Relaxed structures from a DFT study of these cases:
- the reaction Ga(Me2amd)2* + F* + H(Me2amd)(g) → Ga(Me2amd)3* + HF(g) (Me2amd = N,N'-dimethylacetamidinate) at a top Ga atom (originally bonded to 3 F and 2 O) on fluorinated β-Ga2O3(010), with 11.6 F per nm²
- the reaction Ga(Me2amd)3* → Ga vacancy + Ga(Me2amd)3(g) (Me2amd = N,N'-dimethylacetamidinate) at a top Ga atom (originally bonded to 3 F and 2 O) on fluorinated β-Ga2O3(010), with 11.6 F per nm²
- the reaction Ga* + 3 F* → Ga vacancy + GaF3(g) at a top Ga atom (originally bonded to 3 F and 2 O) on fluorinated β-Ga2O3(010), with 11.6 F per nm²
- the reaction Ga* + 3 F* + 3 H(Me2amd)(g) → Ga vacancy + Ga(Me2amd)3(g) + 3 HF(g) (Me2amd = N,N'-dimethylacetamidinate) at a top Ga atom (originally bonded to 3 F and 2 O) on fluorinated β-Ga2O3(010), with 11.6 F per nm²
- the vacancy left by removing a top Ga atom (originally bonded to 3 F and 2 O) and 3 F on fluorinated β-Ga2O3(010), with 11.6 F per nm²
- a top Ga atom (originally bonded to 3 F and 2 O) carrying 2 Me2amd (the surface has 2 F fewer; Me2amd = N,N'-dimethylacetamidinate) on fluorinated β-Ga2O3(010), with 11.6 F per nm²
- a top Ga atom (originally bonded to 3 F and 2 O) carrying 3 Me2amd (the surface has 3 F fewer; Me2amd = N,N'-dimethylacetamidinate) on fluorinated β-Ga2O3(010), with 11.6 F per nm²

They can include metastable forms and reference structures, such as a clean host or a free molecule. Learned potentials proposed many of the starting structures, and made any amorphous part.

A slab (C12F29Ga48H27N6O56), relaxed in r2SCAN+rVV10 with the first 48 atoms held:
178
Lattice="11.595 0 0 -2.9132 11.8541 0 0 0 30" pbc="T T F"
F 0.421 1.846 6.002
F 6.207 1.847 6.006
F 2.45 10.017 6.001
F 8.243 10.016 6
F 1.438 5.93 6.186
F 7.235 5.929 6.186
F 4.337 5.929 6.371
F 10.134 5.93 6.371
Ga 0.072 5.023 7.224
Ga 5.868 5.022 7.224
Ga 2.802 6.839 7.224
Ga 8.6 6.838 7.224
F 1.545 0.019 7.572
F 7.342 0.02 7.572
Ga 1.18 1.976 7.566
Ga 6.975 1.976 7.567
O 1.456 3.825 7.609
F 4.438 3.794 7.647
O 7.253 3.825 7.608
F 10.237 3.793 7.646
O 1.418 8.035 7.608
O 7.216 8.034 7.609
F -1.565 8.067 7.646
F 4.232 8.066 7.645
Ga 1.692 9.885 7.566
Ga 7.489 9.884 7.566
F 1.327 11.842 7.574
F 7.126 11.844 7.573
O 0.003 5.939 8.832
O 2.871 5.923 8.832
O 5.801 5.938 8.832
O 8.669 5.922 8.832
O 2.711 2.022 8.922
O 8.508 2.022 8.923
Ga 2.882 4.02 8.894
Ga 8.68 4.019 8.893
Ga -0.009 7.841 8.893
Ga 5.79 7.84 8.894
O 0.161 9.838 8.921
O 5.959 9.839 8.92
Ga 4.268 1.071 9.055
Ga 10.066 1.071 9.054
O 0.104 1.823 9.086
O 5.9 1.823 9.087
O 2.77 10.037 9.085
O 8.567 10.038 9.085
Ga -1.396 10.79 9.053
Ga 4.402 10.79 9.053
Ga -0.033 4.836 10.312
Ga 5.731 4.833 10.3
Ga 8.721 7.009 10.323
O 4.128 3.961 10.416
O 9.947 3.962 10.379
Ga 2.921 6.979 10.358
O -1.272 7.893 10.374
O 4.514 7.889 10.375
O 1.535 3.834 10.463
O 7.315 3.847 10.481
O 1.359 8.005 10.466
O 7.148 8.01 10.466
Ga 1.531 10.011 10.545
O 10.048 0.045 10.557
O 4.275 0.07 10.599
Ga 1.348 1.85 10.556
Ga 7.115 1.866 10.566
Ga 7.354 9.994 10.572
O -1.385 11.8 10.599
O 4.419 11.82 10.575
O 0.039 5.869 11.844
O 5.83 5.888 11.82
Ga 8.783 4.081 11.893
O 2.853 5.961 11.919
O 8.631 5.995 11.878
Ga -0.068 7.79 11.879
Ga 5.695 7.819 11.886
O 0.132 1.967 12.045
O 2.791 2.06 12.047
O 8.559 2.088 11.995
Ga 2.931 4.05 11.975
O 0.112 9.793 11.961
O 5.918 9.789 11.972
O 2.767 9.93 12.039
Ga 10.136 1.088 12.054
O 5.94 1.917 12.106
O 8.539 9.931 12.073
Ga 4.377 10.801 12.11
Ga 4.336 1.011 12.204
Ga -1.452 10.804 12.187
Ga 5.843 4.883 13.313
O 1.572 3.859 13.434
O 4.269 3.986 13.445
O 10.014 4.07 13.408
Ga 0.064 4.849 13.369
Ga 8.663 7.055 13.383
O -1.318 7.832 13.358
O 4.473 7.785 13.382
O 1.296 7.937 13.45
Ga 1.377 1.979 13.531
O 7.396 3.934 13.498
Ga 2.853 6.953 13.478
O 7.073 7.93 13.469
Ga 1.564 9.934 13.49
O 10.105 0.049 13.559
Ga 7.19 1.897 13.551
Ga 7.369 9.982 13.618
O 4.333 11.843 13.648
O 1.463 0.087 13.661
O 1.326 11.836 13.722
F 5.909 5.917 14.816
F 0.076 5.977 14.797
Ga 5.648 7.899 14.826
Ga -0.205 8.025 14.827
F 8.698 9.7 14.825
O 0.262 9.814 14.824
O 5.899 9.754 14.836
F -0.109 2.11 14.935
O 8.517 2.135 14.905
F 5.723 2.22 14.898
Ga 8.843 4.009 14.852
F 8.608 5.968 14.873
F 3.007 9.708 14.872
Ga -0.176 11.638 15.002
Ga 9.961 1.049 15.073
Ga 4.065 3.132 15.057
F 2.895 6.166 15.057
O 2.712 1.87 15.197
Ga 4.489 10.811 15.177
F 6.911 11.82 16.43
F 9.368 4.108 16.533
F -0.749 7.69 16.466
F 5.321 7.721 16.549
H 6.407 3.889 16.617
N 4.333 4.151 16.629
F 4.131 11.532 16.712
H 4.907 0.692 16.775
H 0.001 4.272 16.918
N -0.622 11.368 16.879
N 2.082 4.112 16.981
H 0.815 5.8 17.131
H 1.183 10.324 17.106
Ga 2.225 2.206 17.171
C 5.655 4.432 17.187
C 3.252 4.694 17.206
H 5.888 5.495 17.157
C 0.842 4.75 17.414
N 0.728 1.076 17.468
H -0.22 9.359 17.528
C -1.78 11.673 17.502
H 10.618 2.304 17.598
C 0.201 10.36 17.571
H 5.849 1.795 17.746
H 4.015 6.633 17.658
C 5.005 1.098 17.78
H -2.21 9.632 17.956
C 3.413 5.853 18.124
H 8.01 10.728 18.079
C 11.166 1.578 18.201
N 3.764 1.711 18.173
H 5.713 4.076 18.22
C -2.519 10.625 18.269
H 5.287 0.265 18.426
H 2.454 6.251 18.434
H 10.482 0.786 18.484
H 0.705 4.653 18.496
H 0.335 10.666 18.613
H 3.944 5.507 19.017
H -0.068 2.093 19.095
H -2.347 10.74 19.344
C 3.505 2.122 19.429
N 2.33 2.662 19.591
H 5.524 2.242 20.146
C 4.541 1.924 20.496
H 4.625 0.862 20.743
H 0.885 3.523 20.803
C 1.91 3.156 20.88
H 2.52 3.998 21.237
H 4.291 2.468 21.403
H 1.918 2.388 21.664

A slab (C12F29Ga48H27N6O56), relaxed in r2SCAN+rVV10 with the first 48 atoms held:
178
Lattice="11.595 0 0 -2.9132 11.8541 0 0 0 30" pbc="T T F"
F 0.421 1.846 6.002
F 6.207 1.847 6.006
F 2.45 10.017 6.001
F 8.243 10.016 6
F 1.438 5.93 6.186
F 7.235 5.929 6.186
F 4.337 5.929 6.371
F 10.134 5.93 6.371
Ga 0.072 5.023 7.224
Ga 5.868 5.022 7.224
Ga 2.802 6.839 7.224
Ga 8.6 6.838 7.224
F 1.545 0.019 7.572
F 7.342 0.02 7.572
Ga 1.18 1.976 7.566
Ga 6.975 1.976 7.567
O 1.456 3.825 7.609
F 4.438 3.794 7.647
O 7.253 3.825 7.608
F 10.237 3.793 7.646
O 1.418 8.035 7.608
O 7.216 8.034 7.609
F -1.565 8.067 7.646
F 4.232 8.066 7.645
Ga 1.692 9.885 7.566
Ga 7.489 9.884 7.566
F 1.327 11.842 7.574
F 7.126 11.844 7.573
O 0.003 5.939 8.832
O 2.871 5.923 8.832
O 5.801 5.938 8.832
O 8.669 5.922 8.832
O 2.711 2.022 8.922
O 8.508 2.022 8.923
Ga 2.882 4.02 8.894
Ga 8.68 4.019 8.893
Ga -0.009 7.841 8.893
Ga 5.79 7.84 8.894
O 0.161 9.838 8.921
O 5.959 9.839 8.92
Ga 4.268 1.071 9.055
Ga 10.066 1.071 9.054
O 0.104 1.823 9.086
O 5.9 1.823 9.087
O 2.77 10.037 9.085
O 8.567 10.038 9.085
Ga -1.396 10.79 9.053
Ga 4.402 10.79 9.053
Ga -0.034 4.844 10.312
Ga 5.733 4.836 10.306
Ga 8.715 7.011 10.32
O 4.125 3.978 10.421
O 9.95 3.961 10.379
Ga 2.912 6.981 10.359
O -1.282 7.897 10.379
O 4.509 7.891 10.373
O 1.532 3.843 10.459
O 7.321 3.855 10.471
O 1.343 7.999 10.469
O 7.142 8.016 10.478
O 10.05 0.046 10.564
O 4.272 0.05 10.571
Ga 1.35 1.865 10.57
Ga 7.123 1.861 10.559
Ga 1.542 10 10.562
Ga 7.347 9.997 10.565
O -1.391 11.807 10.587
O 4.414 11.808 10.58
O 0.029 5.877 11.847
O 5.839 5.896 11.831
Ga 8.771 4.071 11.885
O 2.856 5.983 11.931
O 8.619 5.991 11.87
Ga -0.084 7.797 11.89
Ga 5.677 7.817 11.883
O 2.798 2.048 12.037
O 8.569 2.084 11.991
Ga 2.931 4.056 11.983
O 0.083 9.781 11.975
O 5.904 9.789 11.988
Ga 10.152 1.094 12.066
O 0.167 1.93 12.082
O 5.949 1.948 12.072
O 2.74 9.864 12.064
O 8.524 9.932 12.093
Ga -1.46 10.817 12.147
Ga 4.318 10.779 12.107
Ga 4.357 0.994 12.179
Ga 0.061 4.802 13.337
Ga 5.835 4.875 13.32
O 1.575 3.855 13.392
O 9.997 4.068 13.398
Ga 8.665 7.025 13.379
O -1.319 7.806 13.401
O 4.499 7.794 13.401
Ga 7.168 1.884 13.536
O 7.393 3.934 13.488
O 4.263 3.993 13.453
Ga 2.859 6.991 13.481
O 1.291 7.968 13.491
O 7.121 7.979 13.536
Ga 1.456 10.041 13.545
O 10.086 0.048 13.574
Ga 1.468 1.945 13.579
Ga 7.279 9.997 13.567
O 4.352 11.831 13.632
O 1.386 11.851 13.642
O 1.413 0.022 13.682
Ga 8.828 4.002 14.843
F 0.108 5.894 14.805
F 5.93 5.92 14.817
Ga -0.127 7.873 14.841
F -0.142 2.103 14.913
O 8.483 2.135 14.915
F 5.718 2.197 14.857
F 8.598 5.96 14.879
Ga 5.655 7.893 14.862
O 0.123 9.738 14.907
F 2.942 9.723 14.911
O 5.898 9.762 14.875
F 8.757 9.899 14.893
Ga 4.055 3.096 15.049
Ga 9.925 1.06 15.085
F 2.901 6.197 15.061
O 2.604 1.993 15.17
Ga 4.439 10.801 15.162
Ga -1.217 10.92 15.225
H 4.488 0.435 16.44
F 9.394 4.133 16.509
F -0.671 7.61 16.495
F 7.023 11.834 16.455
H 6.424 3.551 16.634
F 5.302 7.684 16.571
N 4.396 4.044 16.656
F 4.224 11.58 16.697
Ga 2.114 2.217 17.029
H 0.1 4.581 17.03
N 2.146 4.149 17.077
H 6.111 5.245 17.056
N -1.271 11.193 17.087
C 5.756 4.221 17.173
C 3.362 4.639 17.27
H 1.109 5.97 17.329
H 0.435 10.001 17.292
H 5.6 1.391 17.411
C 4.704 0.766 17.459
N 0.509 1.285 17.535
C 0.996 4.911 17.549
H 10.691 2.829 17.591
H 3.19 6.703 17.644
C 0.715 0.017 17.803
C -0.477 10.204 17.847
N 3.556 1.462 17.992
H -0.992 9.255 17.982
H 2.048 11.731 18.04
C 11.034 2.009 18.217
H 5.803 3.938 18.227
C 3.563 5.816 18.161
H 10.183 1.363 18.412
H 4.607 6.001 18.381
H 0.85 4.776 18.627
H 7.604 11.162 18.642
H -0.202 10.636 18.811
C 8.661 11.197 18.915
H 2.993 5.687 19.082
H 9.003 10.18 19.068
H -0.182 2.421 19.156
C 3.471 1.828 19.291
N 2.413 2.509 19.623
H 5.551 1.707 19.809
H -2.842 11.766 19.842
C 4.581 1.421 20.22
H 4.603 0.334 20.333
C 2.217 2.939 20.987
H 1.267 3.474 21.055
H 4.465 1.867 21.204
H 2.995 3.63 21.34
H 2.169 2.109 21.706

A slab (C12F29Ga48H27N6O56), relaxed in r2SCAN+rVV10 with the first 48 atoms held:
178
Lattice="11.595 0 0 -2.9132 11.8541 0 0 0 30" pbc="T T F"
F 0.421 1.846 6.002
F 6.207 1.847 6.006
F 2.45 10.017 6.001
F 8.243 10.016 6
F 1.438 5.93 6.186
F 7.235 5.929 6.186
F 4.337 5.929 6.371
F 10.134 5.93 6.371
Ga 0.072 5.023 7.224
Ga 5.868 5.022 7.224
Ga 2.802 6.839 7.224
Ga 8.6 6.838 7.224
F 1.545 0.019 7.572
F 7.342 0.02 7.572
Ga 1.18 1.976 7.566
Ga 6.975 1.976 7.567
O 1.456 3.825 7.609
F 4.438 3.794 7.647
O 7.253 3.825 7.608
F 10.237 3.793 7.646
O 1.418 8.035 7.608
O 7.216 8.034 7.609
F -1.565 8.067 7.646
F 4.232 8.066 7.645
Ga 1.692 9.885 7.566
Ga 7.489 9.884 7.566
F 1.327 11.842 7.574
F 7.126 11.844 7.573
O 0.003 5.939 8.832
O 2.871 5.923 8.832
O 5.801 5.938 8.832
O 8.669 5.922 8.832
O 2.711 2.022 8.922
O 8.508 2.022 8.923
Ga 2.882 4.02 8.894
Ga 8.68 4.019 8.893
Ga -0.009 7.841 8.893
Ga 5.79 7.84 8.894
O 0.161 9.838 8.921
O 5.959 9.839 8.92
Ga 4.268 1.071 9.055
Ga 10.066 1.071 9.054
O 0.104 1.823 9.086
O 5.9 1.823 9.087
O 2.77 10.037 9.085
O 8.567 10.038 9.085
Ga -1.396 10.79 9.053
Ga 4.402 10.79 9.053
Ga -0.03 4.841 10.318
Ga 5.731 4.836 10.305
Ga 8.714 7.004 10.329
O 1.533 3.842 10.449
O 4.132 3.967 10.412
O 9.944 3.976 10.385
Ga 2.92 6.985 10.352
O -1.28 7.894 10.379
O 4.515 7.894 10.377
O 7.321 3.855 10.486
O 1.351 7.999 10.467
O 7.141 8.009 10.466
Ga 1.528 10.003 10.542
O 10.043 0.044 10.565
O 4.282 0.061 10.591
Ga 1.353 1.848 10.552
Ga 7.12 1.874 10.568
Ga 7.352 9.992 10.564
O -1.387 11.788 10.599
O 4.416 11.824 10.57
O 5.831 5.885 11.832
Ga 8.787 4.09 11.903
O 0.034 5.878 11.852
O 2.862 5.969 11.908
O 8.634 6.012 11.9
Ga -0.083 7.786 11.885
Ga 5.691 7.81 11.89
O 0.132 1.96 12.04
O 2.793 2.064 11.981
O 8.564 2.092 12.002
Ga 2.932 4.054 11.972
O 0.11 9.772 11.962
O 5.913 9.793 11.988
O 2.766 9.896 12.031
Ga 10.137 1.084 12.07
O 5.948 1.933 12.107
O 8.531 9.908 12.066
Ga 4.356 10.796 12.09
Ga 4.339 1.034 12.177
Ga -1.459 10.788 12.184
Ga 5.845 4.878 13.328
O 1.566 3.88 13.386
O 10.007 4.077 13.423
Ga 0.058 4.856 13.38
Ga 8.668 7.085 13.404
O -1.284 7.811 13.42
O 4.461 7.805 13.394
Ga 1.401 1.98 13.51
O 7.399 3.931 13.522
O 4.281 3.98 13.454
Ga 2.865 6.927 13.479
O 1.319 7.937 13.49
O 7.05 7.926 13.469
Ga 1.545 9.929 13.479
O 1.443 0.047 13.646
O 10.1 0.046 13.59
Ga 7.195 1.898 13.562
Ga 7.329 9.981 13.584
O 4.329 11.841 13.622
O 1.385 11.819 13.664
F 0.052 5.941 14.847
F 5.909 5.931 14.826
Ga 5.632 7.913 14.836
F 8.658 9.593 14.781
O 0.219 9.868 14.824
O 2.738 1.843 14.892
F -0.068 2.133 14.923
O 8.539 2.116 14.915
F 5.741 2.215 14.939
Ga 8.84 4.005 14.869
F 8.608 5.987 14.886
Ga -0.114 8.03 14.856
F 2.981 9.717 14.9
O 5.912 9.775 14.89
Ga -0.097 11.745 14.93
Ga 4.033 3.076 15.048
F 2.896 6.026 14.997
Ga 10.013 1.072 15.098
Ga 4.46 10.811 15.139
F 5.158 7.727 16.528
F 10.242 0.192 16.588
F 9.304 4.134 16.562
F -0.187 7.751 16.598
H 9.125 10.033 16.559
F 4.19 11.641 16.648
N 4.162 3.946 16.724
H 6.251 4.048 16.762
H 0.308 4.675 16.919
H 5.467 5.614 17.035
H 1.892 11.288 16.996
N -0.16 11.803 16.968
C 2.989 4.378 17.235
C 5.401 4.547 17.227
H 0.814 9.897 17.179
N 2.016 3.485 17.298
H 1.866 6.165 17.393
C 0.964 10.941 17.449
H 5.864 1.543 17.546
H -0.012 3.038 17.471
H 3.612 6.422 17.49
C -1.986 10.121 17.543
C 0.648 3.894 17.6
H -1.241 9.326 17.58
C -1.369 11.448 17.632
C 2.804 5.754 17.772
Ga 2.616 1.817 18.049
N 1.116 0.584 18.341
H 5.47 4.368 18.304
H 8.845 9.981 18.304
H 1.058 11.038 18.534
H 10.637 0.451 18.625
C 5.722 1.552 18.625
H 0.552 4.262 18.628
N 4.34 1.835 18.936
H 2.715 5.7 18.863
H 6.043 0.572 18.993
H 6.394 2.312 19.034
C -0.045 0.551 19.21
H -0.07 1.482 19.77
H 8.708 11.575 19.916
C 3.918 2.354 20.093
N 2.621 2.563 20.103
H 0.895 3.318 20.967
H 5.465 3.541 20.953
C 4.863 2.665 21.208
C 1.941 3.157 21.227
H 5.555 1.836 21.364
H 2.354 4.135 21.505
H 1.958 2.521 22.121
H 4.334 2.871 22.135

A slab (C12F29Ga48H27N6O56), relaxed in r2SCAN+rVV10 with the first 48 atoms held:
178
Lattice="11.595 0 0 -2.9132 11.8541 0 0 0 30" pbc="T T F"
F 0.421 1.846 6.002
F 6.207 1.847 6.006
F 2.45 10.017 6.001
F 8.243 10.016 6
F 1.438 5.93 6.186
F 7.235 5.929 6.186
F 4.337 5.929 6.371
F 10.134 5.93 6.371
Ga 0.072 5.023 7.224
Ga 5.868 5.022 7.224
Ga 2.802 6.839 7.224
Ga 8.6 6.838 7.224
F 1.545 0.019 7.572
F 7.342 0.02 7.572
Ga 1.18 1.976 7.566
Ga 6.975 1.976 7.567
O 1.456 3.825 7.609
F 4.438 3.794 7.647
O 7.253 3.825 7.608
F 10.237 3.793 7.646
O 1.418 8.035 7.608
O 7.216 8.034 7.609
F -1.565 8.067 7.646
F 4.232 8.066 7.645
Ga 1.692 9.885 7.566
Ga 7.489 9.884 7.566
F 1.327 11.842 7.574
F 7.126 11.844 7.573
O 0.003 5.939 8.832
O 2.871 5.923 8.832
O 5.801 5.938 8.832
O 8.669 5.922 8.832
O 2.711 2.022 8.922
O 8.508 2.022 8.923
Ga 2.882 4.02 8.894
Ga 8.68 4.019 8.893
Ga -0.009 7.841 8.893
Ga 5.79 7.84 8.894
O 0.161 9.838 8.921
O 5.959 9.839 8.92
Ga 4.268 1.071 9.055
Ga 10.066 1.071 9.054
O 0.104 1.823 9.086
O 5.9 1.823 9.087
O 2.77 10.037 9.085
O 8.567 10.038 9.085
Ga -1.396 10.79 9.053
Ga 4.402 10.79 9.053
Ga -0.044 4.846 10.312
Ga 5.746 4.846 10.319
Ga 2.906 7.016 10.32
Ga 8.714 7.01 10.315
O 4.137 3.972 10.394
O 9.951 3.959 10.381
O -1.286 7.9 10.371
O 4.518 7.888 10.376
O 1.527 3.844 10.473
O 7.325 3.856 10.459
O 1.333 8.015 10.463
O 7.139 8.007 10.478
O 10.064 0.048 10.57
O 4.263 0.071 10.593
Ga 1.345 1.859 10.574
Ga 7.121 1.858 10.57
Ga 1.537 10.023 10.566
Ga 7.341 9.996 10.567
O -1.4 11.804 10.594
O 4.414 11.799 10.585
O 0.036 5.882 11.848
Ga 2.951 4.069 11.918
Ga 8.756 4.06 11.888
O 5.832 5.857 11.874
O 2.82 5.999 11.866
O 8.633 5.988 11.856
Ga -0.102 7.803 11.881
Ga 5.69 7.779 11.888
O 2.771 2.071 12.043
O 8.565 2.079 11.983
O 0.077 9.773 11.979
O 5.9 9.77 11.994
Ga 10.14 1.102 12.075
O 0.164 1.955 12.102
O 5.941 1.97 12.063
O 2.737 9.845 12.066
O 8.522 9.912 12.092
Ga -1.468 10.805 12.148
Ga 4.316 10.768 12.109
Ga 4.35 1.035 12.22
Ga 0.043 4.83 13.344
O 4.156 4.085 13.427
O 10.012 4.063 13.396
Ga 5.812 4.771 13.364
Ga 2.843 7.021 13.382
Ga 8.646 6.997 13.376
O -1.337 7.793 13.39
O 4.475 7.789 13.398
O 1.604 3.922 13.483
O 7.439 3.966 13.456
O 1.281 7.958 13.511
O 7.105 7.96 13.534
Ga 1.451 10.042 13.546
O 10.093 0.027 13.567
Ga 1.453 1.916 13.582
Ga 7.1 1.873 13.6
Ga 7.268 9.978 13.562
O 1.367 11.841 13.644
O 4.353 11.807 13.64
O 1.409 0.005 13.685
F 5.791 2.348 14.768
Ga 8.832 3.979 14.838
F 0.097 5.912 14.823
F 5.918 5.919 14.806
Ga -0.173 7.883 14.843
F -0.169 2.096 14.914
O 8.505 2.122 14.905
F 2.833 5.97 14.888
F 8.613 5.956 14.889
Ga 5.632 7.873 14.859
O 0.115 9.73 14.905
F 2.929 9.71 14.915
O 5.903 9.731 14.893
F 8.755 9.879 14.898
Ga 3.128 3.946 14.985
Ga 9.919 1.032 15.084
O 2.512 2.156 15.144
Ga 4.434 10.775 15.165
Ga -1.23 10.902 15.226
H 4.522 0.678 16.217
H 6.234 3.813 16.33
F 9.409 4.126 16.501
F -0.762 7.638 16.486
F 5.03 7.647 16.504
F 7.076 11.805 16.453
N 4.241 4.304 16.612
F 4.276 11.522 16.723
H -0.014 4.639 16.899
Ga 2.106 2.217 16.994
N 2.045 4.233 16.951
C 5.625 4.338 17.058
N -1.216 11.226 17.079
H 5.974 5.365 17.177
C 4.76 0.886 17.261
H 5.673 1.484 17.253
H 0.528 10.087 17.26
C 3.273 4.644 17.415
H 0.969 6.012 17.355
C 0.864 4.932 17.466
N 0.525 1.28 17.567
H 10.694 2.81 17.637
C 0.748 0.014 17.81
C -0.378 10.267 17.832
H 2.067 11.797 17.766
N 3.643 1.58 17.869
H 5.725 3.809 18.011
H -0.863 9.305 17.988
C 11.042 1.984 18.254
H 10.196 1.327 18.436
H 3.85 6.415 18.385
H 0.694 4.69 18.519
H 7.645 11.122 18.635
C 3.489 5.419 18.662
H -0.096 10.718 18.785
C 8.703 11.153 18.902
H 9.053 10.134 19.017
C 3.576 1.905 19.173
H -0.18 2.385 19.201
H 4.272 4.947 19.258
H 2.587 5.498 19.26
N 2.492 2.531 19.546
H 5.615 1.299 19.56
H -2.798 11.69 19.848
C 4.704 1.548 20.1
H 4.427 0.685 20.712
H 4.907 2.37 20.787
C 2.342 2.919 20.926
H 1.346 3.341 21.075
H 3.063 3.692 21.238
H 2.449 2.083 21.631

A molecule (C12GaH27N6), relaxed in r2SCAN+rVV10:
46
C12GaH27N6
Ga 0.001 0 -0.001
N -0.826 -0.919 -1.649
C -2.061 -1.083 -2.364
C 0.252 -1.662 -1.836
C 0.43 -2.665 -2.933
N 1.18 -1.412 -0.926
C 2.509 -1.951 -0.987
H -2.791 -0.385 -1.951
H -2.485 -2.091 -2.268
H -1.969 -0.861 -3.435
H 0.627 -3.654 -2.513
H 1.298 -2.401 -3.541
H -0.444 -2.724 -3.577
H 2.525 -3.049 -0.978
H 3.065 -1.623 -1.877
H 3.065 -1.608 -0.114
N 1.438 1.024 1.057
C 2.09 1.118 2.331
C 1.528 1.96 0.123
C 2.45 3.133 0.227
N 0.706 1.721 -0.885
C 0.695 2.458 -2.118
H 1.872 0.214 2.901
H 1.744 1.973 2.93
H 3.182 1.199 2.247
H 2.366 3.795 -0.632
H 3.485 2.794 0.31
H 2.23 3.703 1.132
H 0.39 3.505 -1.988
H 1.666 2.456 -2.631
H -0.027 1.992 -2.79
N -0.795 -1.155 1.506
C -0.697 -2.446 2.128
C -1.787 -0.301 1.703
C -2.869 -0.455 2.725
N -1.709 0.732 0.879
C -2.557 1.885 0.981
H 0.176 -2.957 1.72
H -1.569 -3.085 1.934
H -0.562 -2.389 3.217
H -2.846 0.387 3.42
H -3.849 -0.442 2.244
H -2.767 -1.378 3.291
H -2.438 2.425 1.931
H -3.624 1.642 0.875
H -2.299 2.579 0.18

A molecule (C12GaH27N6), relaxed in r2SCAN+rVV10:
46
C12GaH27N6
Ga -0.06 0.141 0.202
N -0.319 1.657 1.489
C -0.735 3.029 1.571
C -0.181 0.858 2.541
C -0.268 1.337 3.952
N 0.032 -0.39 2.161
C 0.386 -1.472 3.038
H -1.696 3.153 2.086
H 0 3.663 2.084
H -0.856 3.412 0.559
H 0.436 2.154 4.119
H -0.067 0.541 4.664
H -1.267 1.734 4.145
H 0.65 -2.33 2.421
H 1.252 -1.243 3.67
H -0.441 -1.772 3.695
N 1.191 -2.01 -0.354
C 1.491 -3.418 -0.433
C 2.031 -1.122 -0.794
C 3.333 -1.407 -1.491
N 1.673 0.162 -0.578
C 2.315 1.277 -1.224
H 1.651 -3.773 -1.46
H 2.375 -3.707 0.153
H 0.646 -3.981 -0.033
H 4.165 -0.974 -0.931
H 3.344 -0.946 -2.481
H 3.507 -2.474 -1.601
H 1.895 2.2 -0.822
H 3.396 1.301 -1.041
H 2.156 1.294 -2.311
N -1.662 -0.573 -0.563
C -2.216 -1.899 -0.518
C -1.907 0.307 -1.549
C -3.042 0.082 -2.501
N -1.079 1.317 -1.558
C -1.239 2.423 -2.468
H -3.311 -1.894 -0.552
H -1.851 -2.54 -1.333
H -1.915 -2.368 0.419
H -2.894 -0.853 -3.047
H -3.138 0.893 -3.218
H -3.982 -0.016 -1.954
H -0.411 3.118 -2.326
H -1.223 2.12 -3.524
H -2.167 2.988 -2.302
